Relaxed point defects in NaSn2Cu3O6 (C2/m)

Each is one defect in a periodic cell, named by the atoms that it adds and removes. Nearby atoms may have rearranged, and its site needn't be the most stable one. Unless it was free, the lattice is the bulk crystal's, which may come from another functional.

One interstitial O atom (Cu15Na5O31Sn10, charge -1, atomic moments summing to 1 μB), loosely relaxed in r2SCAN:
61
Lattice="-7.4953 0 5.87 0 9.7086 0 -6.4913 4.8543 -5.7785" pbc="T T T"
Sn -6.489 11.353 -5.772
O -7.494 6.671 -4.768
O -7.261 9.741 -4.734
O -7.499 12.835 -4.709
Cu -4.652 4.78 -2.926
Cu -7.393 6.741 -2.949
Cu -4.716 8.061 -2.891
Cu -7.343 9.715 -2.891
Cu -4.649 11.577 -2.906
Cu -7.37 12.775 -2.882
Cu -10.246 4.975 -2.799
Cu -10.276 7.794 -2.788
O -1.797 3.094 -1.114
O -4.865 4.849 -1.058
O -7.303 6.694 -1.133
O -1.74 6.715 -1.08
O -7.629 9.758 -1.063
O -2.108 9.753 -1.119
O -10.136 11.519 -1.064
O -4.571 11.542 -1.057
O -7.338 3.061 -1.047
O -10.482 4.926 -0.965
O -10.182 7.878 -0.95
O -4.587 8.032 -1.018
Na -8.365 4.87 -0.107
Na -11.183 9.731 -0.063
Sn -2.798 1.65 0.007
Na -2.794 4.89 -0.042
Sn -5.567 6.511 -0.025
Sn -8.352 8.115 -0.03
Sn -2.792 8.14 0.001
Sn -8.374 11.352 0.049
Sn -11.198 12.954 -0.004
Sn -5.585 3.272 0.053
Na -5.576 9.764 0.073
Sn -11.169 6.483 0.425
O -9.413 3.091 1.096
O -3.815 3.075 1.141
O -12.11 4.691 1.071
O -6.332 4.911 1.08
O -9.125 6.604 1.064
O -3.792 6.658 1.065
O -6.574 7.964 1.064
O -12.279 8.161 1.113
O -9.101 9.724 1.1
O -3.488 9.755 1.139
O -12.189 11.479 1.119
O -6.605 1.834 1.156
O -11.072 6.426 2.61
Cu -9.373 3.051 2.926
Cu -6.644 4.968 2.885
Cu -9.189 6.679 2.919
Cu -3.711 6.703 2.889
Cu -6.596 7.821 2.885
Cu -9.373 9.75 2.921
Cu -6.437 1.846 2.997
O -6.826 4.917 4.702
O -6.477 7.874 4.703
O -6.394 1.829 4.83
Na -7.506 9.732 5.691
Sn -7.487 3.286 5.794

O in place of one Cu atom (Cu14Na5O31Sn10, charge -3), loosely relaxed in r2SCAN:
60
Lattice="-7.4953 0 5.87 0 9.7086 0 -6.4913 4.8543 -5.7785" pbc="T T T"
Na -6.504 14.515 -5.758
Sn -6.532 8.02 -5.71
O -7.517 6.553 -4.764
O -7.165 9.737 -4.716
O -7.488 12.71 -4.73
Cu -4.738 11.435 -2.903
Cu -7.404 12.568 -2.871
Cu -4.546 4.75 -2.843
Cu -4.636 7.933 -2.824
Cu -7.284 9.866 -2.832
Cu -10.176 11.495 -2.845
O -8.544 8.404 -2.509
O -2.077 9.646 -1.158
O -1.81 3.123 -1.084
O -1.768 6.613 -1.137
O -4.549 11.427 -1.071
O -7.37 3.096 -1.023
O -10.479 4.813 -1.011
O -4.772 4.827 -1.027
O -7.28 6.439 -1.047
O -10.469 7.881 -0.978
O -4.561 7.928 -1.008
O -10.133 11.463 -1.009
O -7.309 9.94 -0.935
Sn -8.361 8.086 -0.516
Sn -2.748 1.588 0.003
Sn -5.575 3.21 -0.004
Sn -5.631 6.454 0.047
Sn -2.773 8.059 -0.013
Sn -11.171 12.906 0.04
Na -8.365 4.859 0.081
Na -11.188 9.655 0.136
Sn -8.335 11.3 0.106
Na -2.782 4.811 0.17
Sn -11.206 6.429 0.156
Na -5.527 9.703 0.264
O -9.092 9.629 1.017
O -3.853 2.982 1.058
O -9.41 3.052 1.139
O -3.799 6.629 1.1
O -9.384 6.654 1.053
O -6.645 7.917 1.068
O -3.439 9.661 1.116
O -12.202 11.473 1.115
O -6.6 1.871 1.202
O -11.914 4.764 1.19
O -6.245 4.8 1.152
O -12.261 7.877 1.241
Cu -3.909 2.983 2.93
Cu -9.3 6.735 2.878
Cu -6.614 7.893 2.885
Cu -9.319 9.549 2.859
Cu -3.755 9.698 2.937
Cu -6.367 1.91 3.028
Cu -9.382 3.087 2.969
Cu -6.406 4.688 2.977
O -6.467 7.88 4.732
O -6.741 4.764 4.785
O -6.508 1.704 4.861
Sn -7.479 6.416 5.795

Cu in place of one Sn atom (Cu16Na5O30Sn9, charge -2, atomic moments summing to 1 μB), loosely relaxed in r2SCAN:
60
Lattice="-7.4953 0 5.87 0 9.7086 0 -6.4913 4.8543 -5.7785" pbc="T T T"
O -7.5 6.712 -4.734
O -7.229 9.71 -4.687
O -7.484 12.769 -4.702
Cu -4.631 4.827 -2.88
Cu -7.41 6.756 -2.923
Cu -7.427 9.7 -2.88
Cu -4.653 11.552 -2.865
Cu -7.41 12.705 -2.874
Cu -10.231 4.89 -2.847
Cu -4.517 7.852 -2.831
O -1.957 3.075 -1.177
O -4.876 4.843 -1.05
O -7.338 6.66 -1.075
O -1.787 6.663 -1.083
O -2.071 9.691 -1.081
O -7.371 3.05 -1.04
O -10.489 4.869 -1.026
O -10.14 7.924 -1.026
O -4.572 7.933 -1.001
O -7.646 9.707 -1.036
O -10.18 11.475 -1.022
O -4.624 11.458 -1.025
Sn -2.742 1.661 -0.011
Sn -5.595 3.221 0.048
Na -2.736 4.817 -0.014
Na -8.398 4.857 -0.003
Sn -5.586 6.46 0.034
Sn -8.387 8.075 0.036
Sn -2.772 8.1 0.031
Sn -8.398 11.312 0.049
Sn -11.209 12.95 0.049
Sn -11.241 6.515 0.091
Na -11.25 9.668 0.096
Na -5.583 9.711 0.089
O -9.41 3.077 1.083
O -3.839 3.071 1.108
O -6.334 4.852 1.122
O -9.36 6.603 1.107
O -3.803 6.625 1.104
O -6.611 7.904 1.124
O -9.107 9.696 1.133
O -3.49 9.726 1.109
O -11.909 4.833 1.163
O -12.197 11.514 1.166
O -6.645 11.514 1.157
O -12.023 7.927 1.259
Cu -9.466 3 2.913
Cu -3.743 3.032 2.93
Cu -3.744 6.648 2.93
Cu -9.331 6.697 2.948
Cu -6.57 1.897 3.005
Cu -6.561 4.838 2.966
Cu -6.576 7.848 2.958
Cu -9.345 9.683 2.962
O -6.48 1.848 4.814
O -6.764 4.849 4.774
O -6.498 7.91 4.786
Na -7.493 0.084 5.867
Cu -7.5 3.298 5.863
Sn -7.495 6.398 5.867

One interstitial Cu atom (Cu37Na12O72Sn24, charge +1), relaxed in r2SCAN:
145
Lattice="-10.2926 4.8543 5.8883 -4.5906 4.8543 -11.6119 -7.4953 -9.7086 5.87" pbc="T T T"
Cu -8.326 1.793 -8.676
Cu -5.543 3.011 -8.679
Cu -8.338 4.856 -8.667
O -8.285 1.79 -6.842
O -5.456 3.035 -6.845
O -11.068 3.067 -6.828
O -8.565 4.852 -6.841
O -11.066 6.641 -6.826
Sn -12.087 1.606 -5.766
Sn -6.515 1.609 -5.783
Sn -9.295 3.242 -5.754
Na -6.497 4.847 -5.777
Sn -9.293 6.466 -5.753
Na -12.083 -4.854 -5.698
Sn -12.088 -1.622 -5.734
Na -9.295 -0.001 -5.738
Na -12.084 4.855 -5.732
O -10.307 -1.796 -4.668
O -12.803 -0.002 -4.653
O -7.193 -0.002 -4.67
O -4.689 1.739 -4.716
O -10.312 1.79 -4.675
O -13.099 3.049 -4.677
O -7.504 3.057 -4.685
O -10.012 4.853 -4.654
O -13.097 6.659 -4.674
O -13.107 -3.06 -4.64
O -15.906 7.91 -4.619
Cu -7.434 -3.018 -2.859
Cu -4.676 1.862 -2.859
Cu -12.933 2.813 -2.878
Cu -7.434 3.014 -2.854
Cu -16.181 4.854 -2.908
Cu -12.934 6.895 -2.873
Cu -10.226 -4.843 -2.842
Cu -13.038 -3.021 -2.813
Cu -15.835 -1.835 -2.796
Cu -10.239 -1.835 -2.838
Cu -13.031 -0.013 -2.826
Cu -7.423 -0.002 -2.844
Cu -15.838 1.841 -2.8
Cu -10.237 1.824 -2.845
Cu -10.247 4.853 -2.83
Na -13.986 4.85 -1.215
O -16.189 4.854 -1.051
O -10.465 -4.841 -1.014
O -12.972 -3.074 -0.984
O -7.373 -3.058 -1.029
O -15.768 -1.793 -0.967
O -10.171 -1.786 -1.009
O -4.582 -1.797 -1.033
O -18.851 0.01 -0.967
O -13.264 -0.019 -0.998
O -7.66 0 -1.023
O -2.044 0.002 -1.044
O -15.748 1.821 -0.965
O -10.16 1.786 -1.011
O -4.581 1.796 -1.033
O -12.914 2.955 -1.046
O -18.578 3.066 -0.958
O -7.373 3.062 -1.024
O -10.512 4.854 -1.003
O -12.915 6.749 -1.04
Sn -2.798 -1.616 0.032
Sn -2.797 1.616 0.034
Na -8.399 4.852 0.04
Sn -11.18 -6.451 0.08
Na -8.389 -4.847 0.055
Sn -11.192 -3.234 0.076
Sn -5.601 -3.245 0.051
Sn -19.579 -1.607 0.107
Sn -13.993 -1.624 0.097
Sn -8.393 -1.611 0.061
Na -16.787 0.001 0.096
Na -11.187 -0.006 0.078
Na -5.597 0.002 0.063
Sn -19.585 1.616 0.129
Sn -13.978 1.593 0.092
Sn -8.391 1.611 0.064
Sn -16.807 3.243 0.103
Sn -11.188 3.222 0.079
O -6.326 -4.862 1.134
O -9.416 -3.065 1.139
O -3.812 -3.082 1.106
O -6.618 -1.795 1.13
O -3.524 -0.002 1.119
O -6.619 1.796 1.131
O -9.42 3.075 1.143
O -9.419 -6.649 1.157
O -11.921 -4.861 1.17
O -15.009 -3.068 1.186
O -17.805 -1.786 1.193
O -12.214 -1.79 1.16
O -20.291 0.002 1.22
O -14.725 0.005 1.183
O -9.12 0.002 1.154
O -17.793 1.792 1.197
O -12.216 1.792 1.168
O -14.981 3.111 1.17
O -11.985 4.853 1.161
Cu -14.055 4.852 1.652
Cu -9.34 -6.676 2.986
Cu -12.14 -4.86 2.999
Cu -6.545 -4.867 2.958
Cu -14.943 -3.021 3.015
Cu -9.353 -3.03 2.968
Cu -17.732 -1.823 3.025
Cu -12.139 -1.845 2.987
Cu -6.549 -1.828 2.957
Cu -14.966 0.002 3.006
Cu -9.341 0.001 2.981
Cu -12.133 1.834 2.994
Cu -6.544 1.828 2.958
Cu -14.971 2.991 3.028
Cu -9.358 3.044 2.974
Cu -12.048 4.856 3.03
O -6.483 -7.927 4.792
O -9.277 -6.644 4.813
O -12.365 -4.857 4.824
O -6.764 -4.868 4.782
O -14.873 -3.063 4.845
O -9.283 -3.075 4.796
O -12.07 -1.805 4.813
O -15.184 0 4.83
O -9.563 0.001 4.81
O -12.068 1.807 4.818
O -9.283 3.079 4.801
O -17.661 -1.788 4.859
Na -13.103 0.001 5.822
Sn -13.091 -6.463 5.923
Na -10.295 -4.855 5.907
Sn -13.091 -3.241 5.909
Sn -15.891 -1.616 5.932
Sn -10.296 -1.621 5.885
Sn -10.295 1.62 5.888
Sn -18.682 -3.223 5.954
O -11.063 -0.001 6.943
O -11.314 -6.644 6.987
O -13.826 -4.848 6.998
O -16.913 -3.078 7.019
O -11.317 -3.062 6.983
O -14.107 -1.779 6.987
Cu -14.044 -4.849 8.821
Cu -14.027 -1.793 8.818
Cu -16.853 -3.042 8.851

One interstitial Na atom (Cu36Na13O72Sn24, charge +1), relaxed in r2SCAN:
145
Lattice="-10.2926 4.8543 5.8883 -4.5906 4.8543 -11.6119 -7.4953 -9.7086 5.87" pbc="T T T"
Cu -8.323 1.836 -8.68
Cu -5.557 3.016 -8.695
Cu -8.343 4.854 -8.705
O -5.463 3.05 -6.862
O -8.568 4.856 -6.871
O -8.273 1.795 -6.847
O -11.067 3.062 -6.835
O -11.065 6.647 -6.834
Sn -12.083 1.612 -5.751
Sn -6.502 1.619 -5.779
Sn -9.291 3.246 -5.768
Na -12.083 4.855 -5.757
Na -6.497 4.854 -5.793
Sn -9.286 6.468 -5.767
Sn -12.086 -1.616 -5.734
Na -9.286 0.005 -5.745
Na -12.08 -4.855 -5.638
O -13.12 -3.057 -4.654
O -10.308 -1.794 -4.67
O -7.194 0.001 -4.676
O -10.305 1.796 -4.676
O -4.698 1.771 -4.703
O -13.097 3.064 -4.674
O -7.508 3.068 -4.69
O -15.623 4.855 -4.653
O -10.011 4.856 -4.676
O -13.1 6.648 -4.675
O -12.803 0.002 -4.649
O -15.917 7.908 -4.638
Na -3.651 0.003 -3.554
Cu -7.434 -3.037 -2.851
Cu -7.461 0 -2.858
Cu -4.841 2.213 -2.876
Cu -12.99 2.949 -2.855
Cu -7.436 3.031 -2.857
Cu -15.961 4.854 -2.85
Cu -10.248 4.858 -2.853
Cu -12.992 6.762 -2.854
Cu -10.216 -4.853 -2.832
Cu -13.05 -3.017 -2.823
Cu -15.816 -1.843 -2.806
Cu -10.24 -1.831 -2.84
Cu -13.032 -0.002 -2.823
Cu -15.835 1.836 -2.803
Cu -10.234 1.836 -2.845
O -4.589 -1.831 -1.077
O -2.059 0.001 -1.124
O -4.588 1.828 -1.078
O -10.458 -4.844 -1.009
O -12.966 -3.066 -0.993
O -7.371 -3.069 -1.02
O -15.76 -1.789 -0.975
O -10.169 -1.786 -1.01
O -18.851 0.006 -0.958
O -13.26 -0.009 -0.995
O -7.67 0.001 -1.035
O -15.756 1.803 -0.969
O -10.157 1.794 -1.012
O -12.928 3.002 -1.025
O -18.57 3.063 -0.95
O -7.365 3.063 -1.025
O -16.139 4.853 -1.016
O -10.486 4.856 -1.027
O -12.931 6.708 -1.024
Na -13.987 4.853 -0.504
Sn -2.797 -1.618 -0.01
Na -5.593 -0.003 0.004
Sn -2.795 1.618 -0.01
Na -8.388 4.854 0.028
Sn -11.186 -6.455 0.072
Na -8.389 -4.855 0.068
Sn -5.595 -3.251 0.066
Sn -11.19 -3.233 0.073
Sn -19.574 -1.613 0.121
Sn -13.985 -1.621 0.093
Sn -8.393 -1.611 0.058
Na -16.781 -0.003 0.11
Na -11.184 0.004 0.074
Sn -19.582 1.615 0.134
Sn -13.98 1.602 0.088
Sn -8.388 1.615 0.062
Sn -16.794 3.235 0.113
Sn -11.178 3.238 0.073
O -6.324 -4.865 1.142
O -9.413 -3.062 1.142
O -3.806 -3.061 1.101
O -6.612 -1.783 1.12
O -9.118 0.004 1.149
O -3.531 -0.001 1.066
O -6.61 1.784 1.123
O -9.408 3.079 1.145
O -9.418 -6.658 1.151
O -11.919 -4.853 1.169
O -15.005 -3.068 1.179
O -17.799 -1.795 1.196
O -12.209 -1.788 1.162
O -20.281 -0.001 1.231
O -14.711 0.001 1.189
O -17.796 1.789 1.205
O -12.209 1.8 1.164
O -14.987 3.085 1.186
O -11.903 4.853 1.197
Cu -6.544 -1.822 2.95
Cu -9.32 -6.658 2.975
Cu -6.543 -4.856 2.965
Cu -12.146 -4.837 2.998
Cu -14.941 -3.019 3.011
Cu -9.344 -3.027 2.971
Cu -17.729 -1.839 3.029
Cu -12.14 -1.832 2.991
Cu -14.952 -0.019 3.016
Cu -9.344 -0.008 2.973
Cu -12.116 1.811 2.986
Cu -6.533 1.82 2.951
Cu -15.128 2.644 3.012
Cu -9.375 3.11 2.98
Cu -11.45 4.853 3.082
O -6.488 -7.94 4.801
O -9.27 -6.63 4.799
O -6.761 -4.863 4.787
O -12.365 -4.85 4.826
O -14.866 -3.058 4.842
O -9.275 -3.071 4.8
O -12.07 -1.794 4.82
O -15.172 -0.007 4.843
O -9.566 0.003 4.797
O -12.066 1.784 4.808
O -9.284 3.091 4.81
O -17.658 -1.792 4.865
Sn -13.087 -6.461 5.935
Na -10.29 -4.848 5.908
Sn -18.677 -3.239 5.946
Sn -13.089 -3.236 5.913
Sn -15.888 -1.62 5.939
Sn -10.29 -1.617 5.884
Na -13.095 -0.005 5.887
Sn -10.291 1.617 5.884
O -11.302 -6.654 6.976
O -13.821 -4.847 7.004
O -16.907 -3.083 7.022
O -11.312 -3.057 6.98
O -14.11 -1.79 7
Cu -14.043 -4.845 8.828
Cu -14.031 -1.822 8.829
Cu -16.874 -3.107 8.858

One Na vacancy (Cu36Na11O72Sn24, charge -1), loosely relaxed in r2SCAN:
143
Lattice="-10.2926 4.8543 5.8883 -4.5906 4.8543 -11.6119 -7.4953 -9.7086 5.87" pbc="T T T"
Cu -8.338 1.841 -8.68
Cu -5.552 3.013 -8.677
Cu -8.329 4.857 -8.671
O -8.274 1.79 -6.846
O -11.073 3.064 -6.825
O -5.478 3.071 -6.846
O -8.563 4.856 -6.846
O -11.07 6.654 -6.826
Na -9.301 -0.015 -5.77
Sn -6.496 1.61 -5.776
Sn -9.295 3.24 -5.76
Na -6.499 4.856 -5.761
Sn -9.304 6.476 -5.762
Sn -12.091 -1.654 -5.741
Sn -12.091 1.602 -5.743
Na -12.1 4.867 -5.749
Sn -12.127 8.116 -5.743
O -10.311 -1.791 -4.666
O -12.803 -0.002 -4.65
O -7.225 0 -4.688
O -10.306 1.787 -4.677
O -4.715 1.785 -4.706
O -13.1 3.063 -4.658
O -7.515 3.061 -4.691
O -10.023 4.852 -4.675
O -13.137 -3.005 -4.617
O -15.599 4.858 -4.632
O -13.108 6.645 -4.648
O -15.934 7.86 -4.601
Cu -7.448 -3.021 -2.865
Cu -7.443 -0.003 -2.861
Cu -4.637 1.827 -2.873
Cu -7.438 3.016 -2.861
Cu -10.245 4.855 -2.851
Cu -10.231 -4.855 -2.828
Cu -13.047 -3.01 -2.805
Cu -15.832 -1.836 -2.81
Cu -10.243 -1.838 -2.839
Cu -13.035 -0.006 -2.826
Cu -15.836 1.835 -2.809
Cu -10.238 1.828 -2.847
Cu -13.036 3.016 -2.829
Cu -15.834 4.858 -2.808
Cu -13.046 6.696 -2.822
O -2.152 0.003 -1.113
O -10.468 -4.854 -1.001
O -12.97 -3.071 -0.976
O -7.369 -3.061 -1.031
O -15.768 -1.786 -0.977
O -10.171 -1.789 -1.006
O -4.568 -1.793 -1.046
O -18.863 0 -0.975
O -13.264 -0.001 -0.996
O -7.661 -0.001 -1.033
O -15.768 1.787 -0.978
O -10.168 1.786 -1.017
O -4.567 1.797 -1.044
O -18.564 3.052 -0.955
O -12.971 3.063 -0.998
O -7.366 3.063 -1.032
O -16.065 4.851 -0.979
O -10.463 4.853 -1.027
O -12.974 6.644 -0.99
Sn -5.582 -3.231 0.036
Sn -2.758 -1.592 0.017
Na -5.573 0.002 0.039
Na -8.388 4.854 0.04
Sn -11.193 -6.469 0.083
Na -8.387 -4.848 0.057
Sn -11.19 -3.238 0.083
Sn -13.996 -1.615 0.094
Sn -8.387 -1.615 0.057
Na -16.808 -0.001 0.108
Na -11.191 0 0.072
Sn -19.622 1.59 0.129
Sn -13.995 1.616 0.09
Sn -8.386 1.616 0.053
Sn -16.799 3.232 0.111
Sn -11.191 3.24 0.064
Na -13.994 4.849 0.089
Sn -11.188 6.47 0.064
O -9.407 -6.643 1.136
O -6.316 -4.85 1.125
O -9.41 -3.062 1.145
O -3.817 -3.051 1.102
O -6.614 -1.785 1.125
O -9.118 0.002 1.143
O -3.516 0.002 1.118
O -6.614 1.787 1.124
O -9.411 3.072 1.124
O -11.913 4.855 1.149
O -11.917 -4.853 1.173
O -15.016 -3.061 1.179
O -17.814 -1.796 1.191
O -12.213 -1.785 1.163
O -14.72 0.002 1.18
O -17.813 1.795 1.193
O -12.21 1.79 1.151
O -15.012 3.062 1.178
O -20.231 -0.001 1.261
Cu -9.335 -6.695 2.967
Cu -12.135 -4.855 2.998
Cu -6.546 -4.857 2.955
Cu -14.944 -3.014 3.009
Cu -9.345 -3.014 2.976
Cu -17.744 -1.826 3.019
Cu -12.143 -1.826 2.994
Cu -6.545 -1.833 2.956
Cu -14.938 0.004 3.008
Cu -9.346 0.008 2.973
Cu -12.138 1.839 2.984
Cu -6.549 1.838 2.957
Cu -14.933 3.022 3.012
Cu -9.335 3.009 2.953
Cu -12.152 4.856 2.976
O -6.446 -7.858 4.749
O -9.274 -6.643 4.792
O -12.359 -4.851 4.821
O -6.782 -4.857 4.78
O -14.866 -3.06 4.838
O -9.281 -3.061 4.804
O -12.076 -1.785 4.823
O -15.156 0 4.834
O -9.579 0.004 4.797
O -12.07 1.791 4.81
O -9.244 3.006 4.765
O -17.667 -1.784 4.852
Sn -10.253 -8.111 5.889
Sn -13.076 -6.475 5.909
Na -10.283 -4.866 5.895
Sn -13.086 -3.239 5.907
Sn -15.885 -1.609 5.923
Sn -10.291 -1.601 5.889
Na -13.08 0.016 5.917
Sn -10.294 1.655 5.888
O -11.312 -6.652 6.973
O -13.817 -4.855 6.99
O -16.903 -3.07 6.994
O -11.308 -3.063 6.972
O -14.107 -1.789 6.993
Cu -14.05 -4.856 8.816
Cu -16.83 -3.009 8.825
Cu -14.044 -1.84 8.827
